Relaxed structures: P63/mmc Cr2AlC(0001) on Fm-3m MgO(100)

6 cells of Cr2AlC(0001) on 5 of MgO(100), with [11-20] along [011]; the film is strained by +4.8% and +0.8% in the plane and −2.3% along its normal. The learned potential PET-MAD placed the film on the substrate, for up to three pairs of terminations. DFT then relaxed up to 6 Å on each side of the interface, with the rest of the substrate held and the rest of the film rigid, and the same atoms of each slab alone.

The interface (12 Al, 12 C, 24 Cr, 45 Mg and 45 O atoms), relaxed in r2SCAN+rVV10:
138
Lattice="2.9591 0 0 0 14.7953 0 0 0 43.2" pbc="T T F"
Mg 2.956 0 6.846
O 1.477 1.479 6.83
Mg 2.956 2.959 6.846
O 1.477 4.438 6.83
Mg 2.956 5.918 6.846
O 1.477 7.398 6.83
Mg 2.956 8.877 6.846
O 1.477 10.357 6.83
Mg 2.956 11.836 6.846
O 1.477 13.316 6.83
Mg 1.477 1.479 8.934
Mg 1.477 4.438 8.934
Mg 1.477 7.398 8.934
Mg 1.477 10.357 8.934
Mg 1.477 13.316 8.934
O 2.956 -0.001 8.953
O 2.956 2.958 8.953
O 2.956 5.918 8.953
O 2.956 8.877 8.953
O 2.956 11.836 8.953
Mg 2.957 0 11.029
O 1.478 1.479 11.046
Mg 2.957 2.959 11.029
O 1.478 4.438 11.046
Mg 2.957 5.918 11.029
O 1.478 7.397 11.046
Mg 2.957 8.877 11.029
O 1.478 10.356 11.046
Mg 2.957 11.836 11.029
O 1.478 13.315 11.046
O 0 0 13.129
Mg 1.48 1.479 13.129
O 0 2.959 13.129
Mg 1.48 4.439 13.129
O 0 5.918 13.129
Mg 1.48 7.398 13.129
O 0 8.877 13.129
Mg 1.48 10.357 13.129
O 0 11.836 13.129
Mg 1.48 13.316 13.129
Mg 0 0 15.222
O 1.48 1.479 15.222
Mg 0 2.959 15.222
O 1.48 4.439 15.222
Mg 0 5.918 15.222
O 1.48 7.398 15.222
Mg 0 8.877 15.222
O 1.48 10.357 15.222
Mg 0 11.836 15.222
O 1.48 13.316 15.222
O 0 0 17.314
Mg 1.48 1.479 17.314
O 0 2.959 17.314
Mg 1.48 4.439 17.314
O 0 5.918 17.314
Mg 1.48 7.398 17.314
O 0 8.877 17.314
Mg 1.48 10.357 17.314
O 0 11.836 17.314
Mg 1.48 13.316 17.314
Mg 0.006 -0.001 19.43
O 1.484 1.479 19.423
Mg 2.959 2.955 19.416
O 1.475 4.441 19.407
Mg 2.953 5.916 19.399
O 1.472 7.397 19.4
Mg 2.952 8.88 19.4
O 1.474 10.354 19.408
Mg 2.958 11.839 19.418
O 1.484 13.316 19.424
O 0.021 0 21.547
Mg 1.495 1.483 21.54
O 2.956 2.983 21.513
Mg 1.462 4.444 21.5
O 2.945 5.928 21.492
Mg 1.472 7.397 21.479
O 2.942 8.864 21.492
Mg 1.459 10.351 21.504
O 2.955 11.813 21.516
Mg 1.495 13.311 21.543
O 1.544 1.551 23.629
Mg 0.039 2.989 23.617
O 1.373 4.51 23.63
Mg 2.925 5.94 23.568
O 1.543 7.392 23.611
Mg 2.912 8.856 23.569
O 1.366 10.278 23.628
Mg 0.044 11.809 23.629
O 1.544 13.249 23.63
Mg 2.93 0.001 23.695
Cr 2.076 7.384 25.832
Cr 0.805 4.78 25.892
Cr 0.79 9.974 25.899
Cr 2.103 2.269 26.096
Cr 2.107 12.476 26.118
Cr 0.723 14.763 26.328
C 2.228 5.699 26.823
C 0.645 8.226 26.81
C 2.229 10.719 26.931
C 0.671 3.211 26.997
C 0.647 13.128 27.22
C 2.193 0.782 27.272
Cr 0.692 6.557 27.884
Cr 2.176 9.014 27.912
Cr 2.194 4.114 27.994
Cr 0.697 11.43 28.077
Cr 0.688 1.673 28.212
Cr 2.168 13.921 28.283
Al 2.173 7.335 30.04
Al 0.699 4.917 30.073
Al 0.691 9.748 30.085
Al 2.174 2.489 30.168
Al 2.178 12.191 30.166
Al 0.685 14.761 30.215
Cr 0.692 1.614 32.178
Cr 2.172 4.08 32.178
Cr 0.692 6.546 32.178
Cr 2.172 9.011 32.178
Cr 0.692 11.477 32.178
Cr 2.172 13.943 32.178
C 2.171 0.8 33.232
C 0.691 3.266 33.232
C 2.171 5.732 33.232
C 0.691 8.198 33.232
C 2.171 10.664 33.232
C 0.691 13.13 33.232
Cr 2.172 2.451 34.256
Cr 0.692 4.917 34.256
Cr 2.172 7.383 34.256
Cr 0.692 9.848 34.256
Cr 2.172 12.314 34.256
Cr 0.692 14.78 34.256
Al 0.692 1.636 36.386
Al 2.172 4.101 36.386
Al 0.692 6.567 36.386
Al 2.172 9.033 36.386
Al 0.692 11.499 36.386
Al 2.172 13.965 36.386

The strained slab of P63/mmc Cr2AlC(0001) alone (12 Al, 12 C and 24 Cr atoms), relaxed in r2SCAN+rVV10:
48
Lattice="2.9591 0 0 0 14.7953 0 0 0 24" pbc="T T F"
Cr 2.127 2.436 6.834
Cr 0.648 4.901 6.834
Cr 2.127 7.368 6.834
Cr 0.647 9.833 6.834
Cr 2.127 12.3 6.834
Cr 0.647 14.765 6.834
C 2.127 0.788 7.799
C 0.647 3.253 7.799
C 2.127 5.719 7.798
C 0.647 8.185 7.799
C 2.127 10.651 7.799
C 0.648 13.117 7.799
Cr 0.647 1.615 8.86
Cr 2.127 4.081 8.86
Cr 0.648 6.546 8.86
Cr 2.127 9.012 8.86
Cr 0.647 11.478 8.86
Cr 2.127 13.944 8.86
Al 2.127 2.4 10.921
Al 0.647 4.866 10.921
Al 2.127 7.332 10.92
Al 0.647 9.798 10.92
Al 2.127 12.264 10.921
Al 0.647 14.73 10.921
Cr 0.647 1.603 12.972
Cr 2.127 4.068 12.972
Cr 0.647 6.534 12.972
Cr 2.127 9 12.972
Cr 0.647 11.466 12.972
Cr 2.127 13.932 12.972
C 2.126 0.789 14.026
C 0.647 3.255 14.026
C 2.126 5.721 14.026
C 0.647 8.187 14.026
C 2.126 10.652 14.026
C 0.647 13.118 14.026
Cr 2.127 2.439 15.05
Cr 0.647 4.905 15.05
Cr 2.127 7.371 15.05
Cr 0.647 9.837 15.05
Cr 2.127 12.303 15.05
Cr 0.647 14.769 15.05
Al 0.648 1.624 17.18
Al 2.127 4.09 17.18
Al 0.648 6.556 17.18
Al 2.127 9.022 17.18
Al 0.648 11.488 17.18
Al 2.127 13.954 17.18

The interface (12 Al, 12 C, 24 Cr, 45 Mg and 45 O atoms), relaxed in r2SCAN+rVV10:
138
Lattice="2.9591 0 0 0 14.7953 0 0 0 43.2" pbc="T T F"
Mg 2.956 0 6.625
O 1.477 1.479 6.609
Mg 2.956 2.959 6.625
O 1.477 4.438 6.609
Mg 2.956 5.918 6.625
O 1.477 7.398 6.609
Mg 2.956 8.877 6.625
O 1.477 10.357 6.609
Mg 2.956 11.836 6.625
O 1.477 13.316 6.609
O 2.956 -0.001 8.732
Mg 1.477 1.479 8.713
O 2.956 2.958 8.732
Mg 1.477 4.438 8.713
O 2.956 5.918 8.732
Mg 1.477 7.398 8.713
O 2.956 8.877 8.732
Mg 1.477 10.357 8.713
O 2.956 11.836 8.732
Mg 1.477 13.316 8.713
Mg 2.957 0 10.807
O 1.478 1.479 10.825
Mg 2.957 2.959 10.807
O 1.478 4.438 10.825
Mg 2.957 5.918 10.807
O 1.478 7.397 10.825
Mg 2.957 8.877 10.807
O 1.478 10.356 10.825
Mg 2.957 11.836 10.807
O 1.478 13.315 10.825
O 0 0 12.907
Mg 1.48 1.479 12.907
O 0 2.959 12.907
Mg 1.48 4.439 12.907
O 0 5.918 12.907
Mg 1.48 7.398 12.907
O 0 8.877 12.907
Mg 1.48 10.357 12.907
O 0 11.836 12.907
Mg 1.48 13.316 12.907
Mg 0 0 15
O 1.48 1.479 15
Mg 0 2.959 15
O 1.48 4.439 15
Mg 0 5.918 15
O 1.48 7.398 15
Mg 0 8.877 15
O 1.48 10.357 15
Mg 0 11.836 15
O 1.48 13.316 15
O 0 0 17.092
Mg 1.48 1.479 17.092
O 0 2.959 17.092
Mg 1.48 4.439 17.092
O 0 5.918 17.092
Mg 1.48 7.398 17.092
O 0 8.877 17.092
Mg 1.48 10.357 17.092
O 0 11.836 17.092
Mg 1.48 13.316 17.092
Mg 0 0.007 19.189
O 1.48 1.449 19.203
Mg 0 2.965 19.194
O 1.48 4.436 19.172
Mg 0 5.926 19.19
O 1.48 7.41 19.179
Mg 0 8.873 19.203
O 1.48 10.386 19.209
Mg 0 11.832 19.192
O 1.48 13.319 19.199
O 0 2.944 21.246
Mg 1.48 1.489 21.315
Mg 1.48 4.449 21.27
O 0 5.93 21.26
Mg 1.48 7.401 21.302
O 0 8.894 21.278
Mg 1.48 10.348 21.32
Mg 1.48 13.323 21.251
O 0 11.904 21.372
O 0 14.736 21.389
O 1.48 1.508 23.345
O 1.48 4.43 23.306
O 1.48 10.37 23.345
Mg 0 3.002 23.359
Mg 0 5.903 23.401
O 1.48 7.404 23.385
Mg 0 8.865 23.435
Mg 0 11.744 23.498
Mg 0 0.126 23.559
O 1.48 13.265 23.988
Al 1.48 13.422 25.911
Al 0.001 0.863 26.421
Al 1.481 3.507 26.405
Al 1.481 8.306 26.365
Al 0.001 10.562 26.432
Al 0.001 5.766 26.503
Cr 0.001 12.437 28.247
Cr 1.481 0.118 28.408
Cr 0.001 2.575 28.413
Cr 0.001 7.492 28.434
Cr 1.481 9.933 28.445
Cr 1.481 5.026 28.502
C 1.481 11.627 29.342
C 1.481 1.739 29.449
C 0.001 14.06 29.385
C 0.001 4.2 29.503
C 1.481 6.682 29.489
C 0.001 9.144 29.48
Cr 1.481 13.234 30.411
Cr 0.001 0.905 30.48
Cr 1.481 3.364 30.511
Cr 0.001 5.863 30.53
Cr 1.481 8.331 30.509
Cr 0.001 10.832 30.45
Al 1.481 0.125 32.537
Al 0.001 2.591 32.537
Al 1.481 5.057 32.537
Al 0.001 7.523 32.537
Al 1.481 9.989 32.537
Al 0.001 12.455 32.537
Cr 0.003 0.938 34.61
Cr 1.483 3.404 34.61
Cr 0.003 5.87 34.61
Cr 1.483 8.336 34.61
Cr 0.003 10.802 34.61
Cr 1.483 13.267 34.61
C 1.481 1.753 35.678
C 0.001 4.219 35.678
C 1.481 6.685 35.678
C 0.001 9.151 35.678
C 1.481 11.617 35.678
C 0.001 14.082 35.678
Cr 1.481 0.096 36.628
Cr 0.002 2.561 36.628
Cr 1.481 5.027 36.628
Cr 0.002 7.493 36.628
Cr 1.481 9.959 36.628
Cr 0.002 12.425 36.628

The strained slab of P63/mmc Cr2AlC(0001) alone (12 Al, 12 C and 24 Cr atoms), relaxed in r2SCAN+rVV10:
48
Lattice="2.9591 0 0 0 14.7953 0 0 0 24" pbc="T T F"
Al 0.002 0.943 6.923
Al 1.481 3.408 6.924
Al 0.002 5.876 6.923
Al 1.481 8.344 6.922
Al 0.002 10.807 6.924
Al 1.482 13.27 6.925
Cr 1.481 0.141 8.963
Cr 0.002 2.607 8.963
Cr 1.481 5.073 8.963
Cr 0.002 7.54 8.963
Cr 1.481 10.006 8.964
Cr 0.002 12.471 8.964
C 1.481 1.787 10.003
C 0.002 4.253 10.003
C 1.481 6.72 10.003
C 0.002 9.185 10.004
C 1.481 11.651 10.005
C 0.002 14.117 10.004
Cr 0.002 0.968 11.041
Cr 1.481 3.434 11.041
Cr 0.002 5.899 11.041
Cr 1.481 8.365 11.041
Cr 0.002 10.831 11.042
Cr 1.481 13.297 11.041
Al 1.481 0.166 13.095
Al 0.001 2.632 13.095
Al 1.481 5.098 13.095
Al 0.001 7.564 13.095
Al 1.481 10.029 13.095
Al 0.001 12.495 13.095
Cr 0.003 0.979 15.167
Cr 1.483 3.445 15.167
Cr 0.003 5.91 15.167
Cr 1.483 8.376 15.167
Cr 0.003 10.842 15.167
Cr 1.483 13.308 15.167
C 1.481 1.794 16.236
C 0.001 4.26 16.236
C 1.481 6.725 16.236
C 0.001 9.191 16.236
C 1.481 11.657 16.236
C 0.001 14.123 16.236
Cr 1.482 0.136 17.185
Cr 0.002 2.602 17.185
Cr 1.482 5.068 17.185
Cr 0.002 7.534 17.185
Cr 1.482 10 17.185
Cr 0.002 12.466 17.185
